Relaxed structures: NiAl(110) on Nb-ended Nb2AlC(0001) (211 MAX structure)

The metal film is strained to fit the substrate, and the learned potential PET-MAD placed it. DFT then relaxed the substrate's upper half and the film's two nearest planes, with the rest of the film rigid.

The substrate's slab alone (16 Al, 16 C and 32 Nb atoms), relaxed in r2SCAN+rVV10:
64
Lattice="4.6484 2.6838 0 -6.1979 10.7351 0 0 0 31.239" pbc="T T F"
Al 0 1.789 5.5
Al 3.099 1.789 5.5
Al -1.549 4.473 5.5
Al 1.55 4.473 5.5
Al -3.099 7.157 5.5
Al 0 7.157 5.5
Al -4.648 9.841 5.5
Al -1.549 9.841 5.5
Nb 1.552 0.896 7.708
Nb 0.003 3.58 7.708
Nb 3.102 3.58 7.708
Nb -1.547 6.263 7.708
Nb 1.552 6.263 7.708
Nb -3.096 8.947 7.708
Nb 0.003 8.947 7.708
Nb -1.547 11.631 7.708
C 0.001 0.001 8.96
C -1.548 2.684 8.96
C 1.551 2.684 8.96
C -3.098 5.368 8.96
C 0.001 5.368 8.96
C -4.647 8.052 8.96
C -1.548 8.052 8.96
C -3.098 10.736 8.96
Nb 0 1.789 10.206
Nb 3.099 1.789 10.206
Nb -1.549 4.473 10.206
Nb 1.549 4.473 10.206
Nb -3.099 7.157 10.206
Nb 0 7.157 10.206
Nb -4.648 9.841 10.206
Nb -1.549 9.841 10.206
Al 1.549 0.895 12.439
Al 0 3.578 12.439
Al 3.099 3.578 12.439
Al -1.55 6.262 12.439
Al 1.549 6.262 12.439
Al -3.099 8.946 12.439
Al 0 8.946 12.439
Al -1.55 11.63 12.439
Nb 0 1.787 14.69
Nb -1.549 4.471 14.69
Nb 1.55 4.471 14.69
Nb -3.099 7.155 14.69
Nb 0 7.155 14.69
Nb -4.648 9.839 14.69
Nb -1.549 9.839 14.69
Nb -3.099 12.523 14.69
C -1.548 2.682 15.952
C 1.55 2.682 15.952
C -3.098 5.366 15.952
C 0.001 5.366 15.952
C -4.647 8.05 15.952
C -1.548 8.05 15.952
C -6.197 10.733 15.952
C -3.098 10.733 15.952
Nb 0.001 3.577 17.129
Nb 3.1 3.577 17.129
Nb -1.548 6.26 17.129
Nb 1.551 6.26 17.129
Nb -3.098 8.944 17.129
Nb 0.001 8.944 17.129
Nb -4.647 11.628 17.129
Nb -1.548 11.628 17.129

The strained film alone (24 Al and 24 Ni atoms), relaxed in r2SCAN+rVV10:
48
Lattice="4.6484 2.6838 0 -6.1979 10.7351 0 0 0 31.239" pbc="T T F"
Al -0.51 3.872 19.205
Al 1.814 5.214 19.205
Al -2.576 7.451 19.205
Al -0.252 8.793 19.205
Al -4.642 11.029 19.205
Al -2.317 12.371 19.205
Ni -0.639 1.412 19.402
Ni 1.685 2.754 19.402
Ni -2.705 4.99 19.402
Ni -0.381 6.332 19.402
Ni -4.771 8.569 19.402
Ni -2.447 9.911 19.402
Al 0.523 2.082 21.375
Ni -1.672 3.2 21.384
Al 2.847 3.424 21.375
Ni 0.652 4.542 21.384
Al -1.543 5.66 21.375
Ni -3.738 6.779 21.384
Al 0.782 7.002 21.375
Ni -1.414 8.121 21.384
Al -3.609 9.239 21.375
Ni -5.804 10.357 21.384
Al -1.284 10.581 21.375
Ni -3.479 11.699 21.384
Ni -0.639 1.41 23.451
Ni 1.686 2.752 23.451
Al -0.509 3.87 23.451
Ni -2.705 4.989 23.451
Al 1.815 5.212 23.451
Ni -0.38 6.33 23.451
Al -2.575 7.449 23.451
Ni -4.771 8.567 23.451
Al -0.251 8.791 23.451
Ni -2.446 9.909 23.451
Al -4.641 11.027 23.451
Al -2.317 12.369 23.451
Al 0.523 2.081 25.471
Ni -1.672 3.199 25.471
Al 2.848 3.423 25.471
Ni 0.653 4.541 25.471
Al -1.542 5.66 25.471
Ni -3.738 6.778 25.471
Al 0.782 7.001 25.471
Ni -1.413 8.12 25.471
Al -3.608 9.238 25.471
Ni -5.804 10.356 25.471
Al -1.284 10.58 25.471
Ni -3.479 11.698 25.471
